Relaxed structures from a DFT study of tricarbonyl(2,3-dimethylbutadiene)ruthenium adsorbed on TiN(111), with a full layer of NH in the places of the next N

They can include metastable forms and reference structures, such as a clean host or a free molecule. Learned potentials proposed many of the starting structures, and made any amorphous part.

A slab (C9H22N48O15RuTi48), relaxed in r2SCAN+rVV10 with the first 48 atoms held:
143
Lattice="10.3475 0 0 -5.1737 8.9612 0 0 0 31" pbc="T T F"
O 1.725 0 5
O 6.898 0 5
O -0.862 1.494 5
O 4.311 1.494 5
O 1.725 2.987 5
O 6.898 2.987 5
O -0.862 4.481 5
O 4.311 4.481 5
O -3.449 5.974 5
O 1.725 5.974 5
O -0.862 7.468 5
O 4.311 7.468 5
Ti 3.449 0 5.95
Ti 8.623 0 5.95
Ti 0.862 1.494 5.95
Ti 6.036 1.494 5.95
Ti -1.725 2.987 5.95
Ti 3.449 2.987 5.95
Ti 0.862 4.481 5.95
Ti 6.036 4.481 5.95
Ti -1.725 5.974 5.95
Ti 3.449 5.974 5.95
Ti -4.311 7.468 5.95
Ti 0.862 7.468 5.95
N 0 0 7.17
N 5.174 0 7.17
N 2.587 1.494 7.17
N 7.761 1.494 7.17
N 0 2.987 7.17
N 5.174 2.987 7.17
N -2.587 4.481 7.17
N 2.587 4.481 7.17
N 0 5.974 7.17
N 5.174 5.974 7.17
N -2.587 7.468 7.17
N 2.587 7.468 7.17
Ti 1.725 0 8.389
Ti 6.898 0 8.389
Ti -0.862 1.494 8.389
Ti 4.311 1.494 8.389
Ti 1.725 2.987 8.389
Ti 6.898 2.987 8.389
Ti -0.862 4.481 8.389
Ti 4.311 4.481 8.389
Ti -3.449 5.974 8.389
Ti 1.725 5.974 8.389
Ti -0.862 7.468 8.389
Ti 4.311 7.468 8.389
N 3.449 0.001 9.613
N 8.623 0 9.61
N 0.863 1.493 9.611
N 6.035 1.493 9.612
N -1.725 2.987 9.609
N 3.45 2.986 9.612
N 0.863 4.481 9.609
N 6.036 4.48 9.61
N -1.725 5.975 9.611
N 3.45 5.975 9.61
N -4.311 7.468 9.611
N 0.862 7.469 9.611
Ti 0.002 0 10.836
Ti 5.173 0.002 10.841
Ti 2.588 1.492 10.842
Ti 7.764 1.494 10.834
Ti 0 2.991 10.831
Ti 5.175 2.987 10.838
Ti -2.587 4.48 10.832
Ti 2.585 4.484 10.831
Ti 0.002 5.974 10.831
Ti 5.174 5.973 10.833
Ti -2.587 7.469 10.839
Ti 2.588 7.469 10.831
N -0.863 1.494 12.049
N 1.724 2.989 12.047
N -0.861 4.479 12.048
N 4.312 4.482 12.049
N -3.449 5.974 12.049
N 1.725 5.974 12.049
N 4.313 7.467 12.049
N 1.728 -0.001 12.059
N 6.899 0.001 12.05
N 4.312 1.491 12.061
N 6.899 2.986 12.052
N -0.863 7.471 12.053
Ti 3.45 0.008 13.315
Ti 8.618 0 13.28
Ti 0.855 1.496 13.276
Ti 6.036 1.498 13.293
Ti -1.725 2.988 13.282
Ti 3.458 2.996 13.277
Ti 0.867 4.478 13.284
Ti 6.047 4.491 13.283
Ti -1.716 5.974 13.272
Ti 3.455 5.977 13.281
Ti -4.308 7.476 13.29
Ti 0.867 7.463 13.278
N 2.588 7.465 14.347
N 10.343 0.001 14.355
N 2.583 1.504 14.352
N 7.761 1.491 14.359
N 0.002 2.986 14.358
N 5.176 2.994 14.352
N -2.584 4.482 14.35
N 2.59 4.479 14.357
N 0.002 5.972 14.353
N 5.177 5.976 14.358
N -2.583 7.461 14.359
N 0.004 8.957 14.365
H 2.479 1.638 15.35
H 7.768 1.469 15.373
H -0.035 2.996 15.372
H 5.19 3.024 15.365
H -2.561 4.48 15.364
H 2.579 4.495 15.372
H -0.008 5.949 15.367
H 5.163 5.962 15.373
H -2.572 7.343 15.366
H 2.593 7.468 15.36
H 0.061 8.876 15.375
H 5.128 8.955 15.368
H 2.341 0.056 16.585
H 4.091 1.293 16.593
O -1.602 5.281 17.43
O 2.085 8.038 17.51
C 4.323 1.724 17.567
H 5.388 1.962 17.59
H 3.777 2.671 17.65
H -3.875 7.967 17.552
C -3.319 8.906 17.554
H 1.122 0.755 17.653
C -1.188 6.193 17.991
C 1.077 7.871 18.034
C 3.963 0.832 18.717
C -2.365 8.955 18.708
Ru -0.562 7.691 18.996
H 5.755 1.259 19.826
H -3.332 7.369 19.79
C 4.804 0.74 19.879
C -2.546 8.113 19.859
C 0.109 6.745 20.517
H 4.365 0.724 20.869
H -2.405 8.514 20.855
O 0.484 6.216 21.461

A slab (C9H22N48O15RuTi48), relaxed in r2SCAN+rVV10 with the first 48 atoms held:
143
Lattice="10.3475 0 0 -5.1737 8.9612 0 0 0 31" pbc="T T F"
O 1.725 0 5
O 6.898 0 5
O -0.862 1.494 5
O 4.311 1.494 5
O 1.725 2.987 5
O 6.898 2.987 5
O -0.862 4.481 5
O 4.311 4.481 5
O -3.449 5.974 5
O 1.725 5.974 5
O -0.862 7.468 5
O 4.311 7.468 5
Ti 3.449 0 5.95
Ti 8.623 0 5.95
Ti 0.862 1.494 5.95
Ti 6.036 1.494 5.95
Ti -1.725 2.987 5.95
Ti 3.449 2.987 5.95
Ti 0.862 4.481 5.95
Ti 6.036 4.481 5.95
Ti -1.725 5.974 5.95
Ti 3.449 5.974 5.95
Ti -4.311 7.468 5.95
Ti 0.862 7.468 5.95
N 0 0 7.17
N 5.174 0 7.17
N 2.587 1.494 7.17
N 7.761 1.494 7.17
N 0 2.987 7.17
N 5.174 2.987 7.17
N -2.587 4.481 7.17
N 2.587 4.481 7.17
N 0 5.974 7.17
N 5.174 5.974 7.17
N -2.587 7.468 7.17
N 2.587 7.468 7.17
Ti 1.725 0 8.389
Ti 6.898 0 8.389
Ti -0.862 1.494 8.389
Ti 4.311 1.494 8.389
Ti 1.725 2.987 8.389
Ti 6.898 2.987 8.389
Ti -0.862 4.481 8.389
Ti 4.311 4.481 8.389
Ti -3.449 5.974 8.389
Ti 1.725 5.974 8.389
Ti -0.862 7.468 8.389
Ti 4.311 7.468 8.389
N 3.449 0.001 9.61
N 8.623 0.001 9.613
N 0.862 1.494 9.612
N 6.037 1.494 9.611
N -1.724 2.986 9.612
N 3.449 2.987 9.61
N 0.862 4.48 9.611
N 6.036 4.481 9.609
N -1.725 5.974 9.609
N 3.449 5.975 9.61
N -4.312 7.469 9.611
N 0.863 7.469 9.611
Ti 0 0.002 10.841
Ti 5.173 0.002 10.834
Ti 2.589 1.495 10.833
Ti 7.762 1.493 10.842
Ti 0 2.986 10.84
Ti 5.175 2.988 10.831
Ti -2.587 4.484 10.834
Ti 2.587 4.481 10.831
Ti -0.001 5.975 10.832
Ti 5.174 5.975 10.833
Ti -2.584 7.469 10.831
Ti 2.587 7.468 10.839
N 1.726 0.002 12.049
N 4.312 1.494 12.05
N 4.311 4.48 12.048
N -3.448 5.974 12.048
N 1.724 5.975 12.048
N -0.863 7.468 12.05
N 6.901 0.001 12.056
N -0.862 1.492 12.062
N 1.725 2.987 12.051
N 6.898 2.987 12.051
N -0.863 4.482 12.05
N 4.31 7.47 12.054
Ti 3.445 0.002 13.282
Ti 8.629 0.006 13.31
Ti 0.864 1.502 13.292
Ti 6.032 1.496 13.285
Ti -1.721 2.993 13.288
Ti 3.449 2.992 13.281
Ti 0.869 4.495 13.277
Ti 6.039 4.478 13.28
Ti -1.723 5.975 13.285
Ti 3.456 5.979 13.282
Ti -4.308 7.462 13.273
Ti 0.86 7.477 13.279
N 0.004 2.998 14.349
N 5.173 5.973 14.348
N 5.171 0.001 14.354
N 2.584 1.495 14.356
N 7.758 1.497 14.364
N 5.172 2.987 14.357
N -2.587 4.481 14.357
N 2.588 4.485 14.355
N 0.002 5.977 14.356
N -2.59 7.468 14.358
N 2.583 7.464 14.352
N -5.167 8.96 14.363
H 5.132 0.005 15.367
H 2.628 1.485 15.368
H 7.704 1.52 15.377
H 0.012 3.05 15.36
H 5.166 2.986 15.372
H 2.593 4.467 15.37
H 7.719 4.487 15.37
H 5.187 5.925 15.36
H -0.014 5.975 15.371
H 2.522 7.402 15.361
H -2.589 7.457 15.373
H -5.023 8.864 15.363
H -0.456 1.421 16.683
H 3.67 8.599 16.687
O 3.593 0.478 17.384
O 6.423 5.504 17.375
H 0.685 2.439 17.574
H 3.302 7.123 17.59
C -0.241 1.867 17.655
C 3.372 8.21 17.66
H -1.045 2.578 17.878
C 6.451 6.515 17.92
H 2.366 8.586 17.875
C -2.456 8.928 17.924
C -0.143 0.866 18.764
C 4.3 8.604 18.768
Ru -3.874 8.137 18.929
H 1.405 1.932 19.808
H 4.098 6.738 19.815
C 0.738 1.079 19.881
C 4.532 7.729 19.886
C -2.83 7.511 20.398
H 0.397 0.875 20.888
H 4.553 8.128 20.892
O -2.246 7.16 21.318

A slab (C9H22N48O15RuTi48), relaxed in r2SCAN+rVV10 with the first 48 atoms held:
143
Lattice="10.3475 0 0 -5.1737 8.9612 0 0 0 31" pbc="T T F"
O 1.725 0 5
O 6.898 0 5
O -0.862 1.494 5
O 4.311 1.494 5
O 1.725 2.987 5
O 6.898 2.987 5
O -0.862 4.481 5
O 4.311 4.481 5
O -3.449 5.974 5
O 1.725 5.974 5
O -0.862 7.468 5
O 4.311 7.468 5
Ti 3.449 0 5.95
Ti 8.623 0 5.95
Ti 0.862 1.494 5.95
Ti 6.036 1.494 5.95
Ti -1.725 2.987 5.95
Ti 3.449 2.987 5.95
Ti 0.862 4.481 5.95
Ti 6.036 4.481 5.95
Ti -1.725 5.974 5.95
Ti 3.449 5.974 5.95
Ti -4.311 7.468 5.95
Ti 0.862 7.468 5.95
N 0 0 7.17
N 5.174 0 7.17
N 2.587 1.494 7.17
N 7.761 1.494 7.17
N 0 2.987 7.17
N 5.174 2.987 7.17
N -2.587 4.481 7.17
N 2.587 4.481 7.17
N 0 5.974 7.17
N 5.174 5.974 7.17
N -2.587 7.468 7.17
N 2.587 7.468 7.17
Ti 1.725 0 8.389
Ti 6.898 0 8.389
Ti -0.862 1.494 8.389
Ti 4.311 1.494 8.389
Ti 1.725 2.987 8.389
Ti 6.898 2.987 8.389
Ti -0.862 4.481 8.389
Ti 4.311 4.481 8.389
Ti -3.449 5.974 8.389
Ti 1.725 5.974 8.389
Ti -0.862 7.468 8.389
Ti 4.311 7.468 8.389
N 3.449 0.002 9.611
N 8.623 0 9.609
N 0.863 1.494 9.612
N 6.035 1.494 9.611
N -1.724 2.987 9.61
N 3.449 2.987 9.613
N 0.863 4.48 9.612
N 6.035 4.48 9.61
N -1.724 5.975 9.61
N 3.449 5.973 9.611
N -4.311 7.468 9.609
N 0.862 7.468 9.61
Ti 5.174 0 10.833
Ti 2.588 1.496 10.842
Ti 7.762 1.493 10.831
Ti 0.002 2.989 10.839
Ti 5.175 2.988 10.838
Ti -2.585 4.481 10.831
Ti 2.587 4.48 10.841
Ti -0.001 5.977 10.833
Ti 5.174 5.975 10.834
Ti -2.587 7.469 10.832
Ti 2.586 7.471 10.831
Ti 5.173 8.96 10.834
N 6.899 -0.001 12.049
N -0.862 1.492 12.05
N 6.898 2.987 12.047
N -3.448 5.975 12.048
N 1.723 5.975 12.049
N -0.862 7.468 12.05
N 4.312 7.47 12.048
N 1.725 0 12.051
N 4.31 1.496 12.056
N 1.726 2.988 12.062
N -0.862 4.482 12.05
N 4.311 4.479 12.055
Ti 3.456 -0.001 13.284
Ti 8.627 0.004 13.285
Ti 0.863 1.498 13.289
Ti 6.035 1.49 13.279
Ti 3.449 2.994 13.311
Ti 8.614 2.989 13.277
Ti 0.86 4.482 13.291
Ti 6.035 4.488 13.282
Ti -1.723 5.975 13.281
Ti 3.459 5.985 13.273
Ti -4.304 7.476 13.28
Ti 0.869 7.466 13.282
N -0.009 2.986 14.348
N 5.176 5.976 14.348
N 0.001 0.001 14.357
N 2.587 1.491 14.364
N 7.759 1.494 14.356
N 5.18 2.987 14.353
N 2.587 4.489 14.362
N 7.758 4.48 14.355
N 0.002 5.971 14.355
N -2.585 7.467 14.357
N 2.59 7.466 14.357
N 0.002 8.959 14.354
H 2.582 1.423 15.376
H 7.752 1.472 15.37
H -0.079 2.956 15.357
H 5.25 2.953 15.362
H 7.755 4.481 15.37
H 2.58 4.655 15.363
H -0.031 6.001 15.367
H 5.191 6.001 15.361
H -2.593 7.453 15.371
H 2.579 7.464 15.372
H 0.001 8.915 15.367
H 5.172 8.915 15.37
H 1.565 3.359 16.672
H 3.634 3.381 16.685
O 0.286 7.333 17.371
O 4.868 7.322 17.366
H 0.102 3.827 17.549
C 1.066 3.321 17.64
H 5.083 3.83 17.595
C 4.115 3.33 17.662
H 0.861 2.269 17.866
H 4.308 2.274 17.881
C 1.172 6.841 17.912
C 3.983 6.836 17.913
C 1.868 3.922 18.753
C 3.293 3.924 18.764
Ru 2.575 6.028 18.921
H 0.151 4.702 19.784
H 4.991 4.71 19.822
C 1.224 4.569 19.864
C 3.918 4.572 19.885
C 2.572 7.25 20.387
H 1.569 4.382 20.874
H 3.557 4.387 20.889
O 2.572 7.936 21.304

A slab (C9H22N48O15RuTi48), relaxed in r2SCAN+rVV10 with the first 48 atoms held:
143
Lattice="10.3475 0 0 -5.1737 8.9612 0 0 0 31" pbc="T T F"
O 1.725 0 5
O 6.898 0 5
O -0.862 1.494 5
O 4.311 1.494 5
O 1.725 2.987 5
O 6.898 2.987 5
O -0.862 4.481 5
O 4.311 4.481 5
O -3.449 5.974 5
O 1.725 5.974 5
O -0.862 7.468 5
O 4.311 7.468 5
Ti 3.449 0 5.95
Ti 8.623 0 5.95
Ti 0.862 1.494 5.95
Ti 6.036 1.494 5.95
Ti -1.725 2.987 5.95
Ti 3.449 2.987 5.95
Ti 0.862 4.481 5.95
Ti 6.036 4.481 5.95
Ti -1.725 5.974 5.95
Ti 3.449 5.974 5.95
Ti -4.311 7.468 5.95
Ti 0.862 7.468 5.95
N 0 0 7.17
N 5.174 0 7.17
N 2.587 1.494 7.17
N 7.761 1.494 7.17
N 0 2.987 7.17
N 5.174 2.987 7.17
N -2.587 4.481 7.17
N 2.587 4.481 7.17
N 0 5.974 7.17
N 5.174 5.974 7.17
N -2.587 7.468 7.17
N 2.587 7.468 7.17
Ti 1.725 0 8.389
Ti 6.898 0 8.389
Ti -0.862 1.494 8.389
Ti 4.311 1.494 8.389
Ti 1.725 2.987 8.389
Ti 6.898 2.987 8.389
Ti -0.862 4.481 8.389
Ti 4.311 4.481 8.389
Ti -3.449 5.974 8.389
Ti 1.725 5.974 8.389
Ti -0.862 7.468 8.389
Ti 4.311 7.468 8.389
N 3.449 0 9.611
N 8.623 0.001 9.61
N 0.863 1.494 9.61
N 6.036 1.494 9.612
N -1.725 2.987 9.611
N 3.45 2.988 9.611
N 0.862 4.481 9.61
N 6.036 4.48 9.611
N -1.725 5.974 9.611
N 3.449 5.975 9.61
N -4.311 7.467 9.611
N 0.862 7.468 9.611
Ti -0.001 0.002 10.834
Ti 5.172 0.001 10.837
Ti 2.591 1.495 10.834
Ti 7.762 1.493 10.836
Ti 0 2.99 10.834
Ti 5.174 2.987 10.837
Ti 2.585 4.482 10.831
Ti 7.759 4.481 10.838
Ti 0.002 5.974 10.835
Ti 5.175 5.972 10.835
Ti -2.584 7.468 10.837
Ti 2.586 7.469 10.833
N 1.728 0.001 12.048
N 1.725 2.989 12.048
N 1.723 5.974 12.049
N 4.31 7.469 12.048
N 6.9 0 12.053
N 4.311 1.494 12.055
N 9.484 1.493 12.052
N 6.898 2.988 12.053
N -0.862 4.481 12.052
N 4.312 4.48 12.051
N -3.449 5.972 12.054
N -0.863 7.469 12.054
Ti 3.451 0.01 13.296
Ti 8.624 0.001 13.297
Ti 0.863 1.497 13.274
Ti 6.037 1.501 13.282
Ti -1.719 2.987 13.283
Ti 3.452 2.995 13.283
Ti 0.864 4.485 13.285
Ti 6.041 4.486 13.296
Ti -1.721 5.976 13.286
Ti 3.448 5.978 13.274
Ti -4.309 7.466 13.276
Ti 0.861 7.472 13.281
N -5.171 8.959 14.336
N 5.174 0.002 14.36
N 2.582 1.497 14.357
N 7.762 1.494 14.361
N 0.003 2.988 14.353
N 5.174 2.99 14.36
N -2.585 4.48 14.361
N 2.587 4.483 14.357
N 0.001 5.975 14.359
N 5.171 5.977 14.353
N -2.59 7.471 14.355
N 2.586 7.466 14.356
H -5.094 8.914 15.344
H 2.531 1.543 15.369
H 7.732 1.497 15.376
H 0.018 2.978 15.367
H 5.163 2.974 15.374
H 7.785 4.426 15.373
H 2.582 4.479 15.372
H 0 5.964 15.373
H 5.096 5.989 15.364
H 2.569 7.426 15.369
H -2.587 7.454 15.368
H 0.041 8.955 15.374
H 6.815 6.063 16.738
H 3.297 0.039 16.784
H -0.29 1.261 16.922
H 3.911 8.473 16.899
C 0.536 1.192 17.622
C 4.395 7.795 17.594
C 1.355 0.007 17.668
C 6.534 6.398 17.744
H 3.862 6.86 17.736
C 5.833 7.721 17.652
C 2.848 0.105 17.783
H 1.049 2.134 17.785
H 3.135 1.068 18.206
H 5.869 5.642 18.165
H -2.909 6.434 18.351
H -1.892 8.278 18.398
Ru 5.078 8.939 19.344
C 8.599 0.892 19.628
O 7.599 1.447 19.707
C 4.836 7.467 20.542
C 1.011 0.943 20.571
O 4.686 6.556 21.22
O 1.695 1.542 21.268

A slab (C9H22N48O15RuTi48), relaxed in rev-vdW-DF2 with the first 48 atoms held:
143
Lattice="10.362 0 0 -5.181 8.9737 0 0 0 31.0434" pbc="T T F"
O 1.727 0 5.007
O 6.908 0 5.007
O -0.863 1.496 5.007
O 4.317 1.496 5.007
O 1.727 2.991 5.007
O 6.908 2.991 5.007
O -0.863 4.487 5.007
O 4.317 4.487 5.007
O -3.454 5.982 5.007
O 1.727 5.982 5.007
O -0.863 7.479 5.007
O 4.317 7.479 5.007
Ti 3.454 0 5.958
Ti 8.635 0 5.958
Ti 0.863 1.496 5.958
Ti 6.045 1.496 5.958
Ti -1.727 2.991 5.958
Ti 3.454 2.991 5.958
Ti 0.863 4.487 5.958
Ti 6.045 4.487 5.958
Ti -1.727 5.982 5.958
Ti 3.454 5.982 5.958
Ti -4.317 7.479 5.958
Ti 0.863 7.479 5.958
N 0 0 7.18
N 5.181 0 7.18
N 2.591 1.496 7.18
N 7.772 1.496 7.18
N 0 2.991 7.18
N 5.181 2.991 7.18
N -2.591 4.487 7.18
N 2.591 4.487 7.18
N 0 5.982 7.18
N 5.181 5.982 7.18
N -2.591 7.479 7.18
N 2.591 7.479 7.18
Ti 1.727 0 8.401
Ti 6.908 0 8.401
Ti -0.863 1.496 8.401
Ti 4.317 1.496 8.401
Ti 1.727 2.991 8.401
Ti 6.908 2.991 8.401
Ti -0.863 4.487 8.401
Ti 4.317 4.487 8.401
Ti -3.454 5.982 8.401
Ti 1.727 5.982 8.401
Ti -0.863 7.479 8.401
Ti 4.317 7.479 8.401
N 3.454 0.001 9.626
N 8.635 0.001 9.623
N 0.865 1.496 9.624
N 6.044 1.496 9.625
N -1.727 2.991 9.623
N 3.454 2.991 9.625
N 0.864 4.487 9.622
N 6.044 4.487 9.623
N -1.727 5.984 9.624
N 3.454 5.983 9.623
N -4.317 7.479 9.624
N 0.863 7.479 9.624
Ti 7.774 1.497 10.849
Ti 0 2.995 10.847
Ti -2.59 4.487 10.848
Ti 2.589 4.491 10.848
Ti 0.002 5.983 10.847
Ti 5.181 5.982 10.849
Ti 2.591 7.48 10.848
Ti 0.002 0.001 10.851
Ti 5.181 0.003 10.855
Ti 2.592 1.496 10.857
Ti 5.182 2.992 10.853
Ti -2.591 7.48 10.854
N 1.729 0 12.074
N 6.908 0.001 12.066
N -0.865 1.497 12.065
N 4.318 1.494 12.075
N 1.726 2.994 12.064
N 6.908 2.991 12.067
N -0.862 4.486 12.065
N 4.318 4.489 12.065
N -3.454 5.984 12.066
N 1.728 5.982 12.066
N -0.864 7.481 12.069
N 4.319 7.478 12.066
Ti 3.454 0.006 13.326
Ti 8.629 0 13.294
Ti 0.856 1.497 13.293
Ti 6.044 1.5 13.306
Ti -1.728 2.993 13.297
Ti 3.461 3 13.293
Ti 0.868 4.485 13.3
Ti 6.054 4.497 13.297
Ti -1.72 5.982 13.289
Ti 3.458 5.986 13.297
Ti -4.316 7.485 13.305
Ti 0.867 7.474 13.293
N 10.358 0.002 14.38
N 2.587 1.504 14.377
N 7.77 1.494 14.384
N 0.001 2.99 14.384
N 5.183 2.998 14.379
N -2.589 4.488 14.376
N 2.593 4.486 14.384
N 0.001 5.981 14.38
N 5.184 5.985 14.384
N -2.588 7.474 14.384
N 2.591 7.477 14.374
N 0.003 8.97 14.388
H 7.779 1.482 15.409
H 2.504 1.617 15.389
H -0.029 2.997 15.408
H 5.199 3.026 15.401
H -2.572 4.486 15.399
H 2.586 4.502 15.408
H -0.005 5.964 15.403
H 5.17 5.972 15.408
H -2.579 7.375 15.402
H 2.589 7.476 15.397
H 0.058 8.905 15.408
H 5.132 8.969 15.402
H 2.272 0.046 16.703
H 4.072 1.232 16.717
O -1.795 5.193 17.564
O 2.005 7.801 17.629
C 4.322 1.648 17.702
H 5.402 1.857 17.724
H -3.997 8 17.677
C -3.398 8.923 17.681
H 1.078 0.794 17.786
H 3.8 2.617 17.797
C -1.35 6.104 18.121
C 0.981 7.695 18.158
C 3.933 0.754 18.846
C -2.435 8.928 18.834
Ru -0.672 7.592 19.122
H -3.462 7.365 19.919
C 4.772 0.625 20.013
H 5.749 1.11 19.964
C -2.646 8.088 19.988
C -0.038 6.627 20.654
H 4.33 0.623 21.011
H -2.493 8.484 20.993
O 0.317 6.089 21.61

A slab (C9H22N48O15RuTi48), relaxed in vdW-DF2 with the first 48 atoms held:
143
Lattice="10.6041 0 0 -5.3021 9.1834 0 0 0 31.7688" pbc="T T F"
O 1.768 0 5.124
O 7.069 0 5.124
O -0.883 1.531 5.124
O 4.418 1.531 5.124
O 1.768 3.061 5.124
O 7.069 3.061 5.124
O -0.883 4.592 5.124
O 4.418 4.592 5.124
O -3.535 6.122 5.124
O 1.768 6.122 5.124
O -0.883 7.653 5.124
O 4.418 7.653 5.124
Ti 3.534 0 6.098
Ti 8.837 0 6.098
Ti 0.883 1.531 6.098
Ti 6.186 1.531 6.098
Ti -1.768 3.061 6.098
Ti 3.534 3.061 6.098
Ti 0.883 4.592 6.098
Ti 6.186 4.592 6.098
Ti -1.768 6.122 6.098
Ti 3.534 6.122 6.098
Ti -4.418 7.653 6.098
Ti 0.883 7.653 6.098
N 0 0 7.348
N 5.302 0 7.348
N 2.651 1.531 7.348
N 7.953 1.531 7.348
N 0 3.061 7.348
N 5.302 3.061 7.348
N -2.651 4.592 7.348
N 2.651 4.592 7.348
N 0 6.122 7.348
N 5.302 6.122 7.348
N -2.651 7.653 7.348
N 2.651 7.653 7.348
Ti 1.768 0 8.597
Ti 7.069 0 8.597
Ti -0.883 1.531 8.597
Ti 4.418 1.531 8.597
Ti 1.768 3.061 8.597
Ti 7.069 3.061 8.597
Ti -0.883 4.592 8.597
Ti 4.418 4.592 8.597
Ti -3.535 6.122 8.597
Ti 1.768 6.122 8.597
Ti -0.883 7.653 8.597
Ti 4.418 7.653 8.597
N 3.534 0.001 9.849
N 8.837 0 9.847
N 0.884 1.53 9.848
N 6.185 1.531 9.848
N -1.767 3.061 9.847
N 3.535 3.061 9.848
N 0.884 4.592 9.846
N 6.186 4.592 9.847
N -1.768 6.123 9.847
N 3.535 6.123 9.847
N -4.418 7.653 9.848
N 0.883 7.654 9.847
Ti 0.001 0.001 11.105
Ti 5.303 0.003 11.106
Ti 2.652 1.531 11.108
Ti 7.956 1.531 11.102
Ti 0 3.065 11.1
Ti 5.303 3.062 11.103
Ti -2.651 4.593 11.101
Ti 2.65 4.595 11.1
Ti 0 6.122 11.1
Ti 5.301 6.122 11.102
Ti -2.651 7.655 11.108
Ti 2.653 7.654 11.1
N 7.07 0.001 12.345
N 9.719 1.531 12.345
N 1.766 3.063 12.343
N 7.069 3.06 12.345
N -0.883 4.591 12.344
N 4.418 4.593 12.344
N -3.535 6.123 12.345
N 1.768 6.121 12.343
N -0.885 7.654 12.347
N 4.418 7.652 12.347
N 1.768 -0.001 12.352
N 4.418 1.53 12.351
Ti 3.535 0.005 13.634
Ti 8.829 -0.001 13.615
Ti 0.879 1.531 13.608
Ti 6.183 1.536 13.619
Ti -1.767 3.062 13.613
Ti 3.542 3.07 13.608
Ti 0.888 4.589 13.615
Ti 6.193 4.6 13.61
Ti -1.761 6.121 13.612
Ti 3.538 6.127 13.616
Ti 0.885 7.65 13.604
Ti -4.417 7.658 13.621
N 10.6 0.001 14.693
N 2.647 1.538 14.688
N 7.951 1.53 14.698
N 0.001 3.059 14.696
N 5.303 3.065 14.695
N -2.65 4.59 14.687
N 2.652 4.591 14.697
N 0.001 6.12 14.691
N 5.304 6.122 14.698
N -2.649 7.65 14.701
N 2.649 7.652 14.692
N 0.002 9.179 14.696
H 7.954 1.53 15.718
H 2.603 1.621 15.701
H -0.013 3.062 15.716
H 5.315 3.089 15.714
H 2.648 4.606 15.717
H 7.936 4.585 15.705
H 0.017 6.113 15.709
H 5.305 6.103 15.718
H -2.64 7.595 15.719
H 2.624 7.632 15.71
H 0.054 9.137 15.712
H 5.263 9.179 15.711
H 4.036 1.013 17.135
H 2.028 0.131 17.15
O 1.362 7.129 17.842
O -2.985 5.357 17.919
C 1.556 0.17 18.131
C 4.376 1.364 18.108
H 5.468 1.38 18.104
H 1.071 1.15 18.228
H 4.035 2.401 18.225
H -4.531 8.596 18.163
C 0.367 7.218 18.428
C -2.309 6.117 18.47
C 3.856 0.527 19.262
C -2.768 9.155 19.275
Ru -1.27 7.435 19.487
H 5.745 0.523 20.31
C 4.706 0.227 20.391
H -4.071 7.819 20.363
C -3.13 8.353 20.42
C -0.781 6.311 21.032
H 4.316 0.272 21.399
H -2.869 8.673 21.42
O -0.513 5.694 21.969
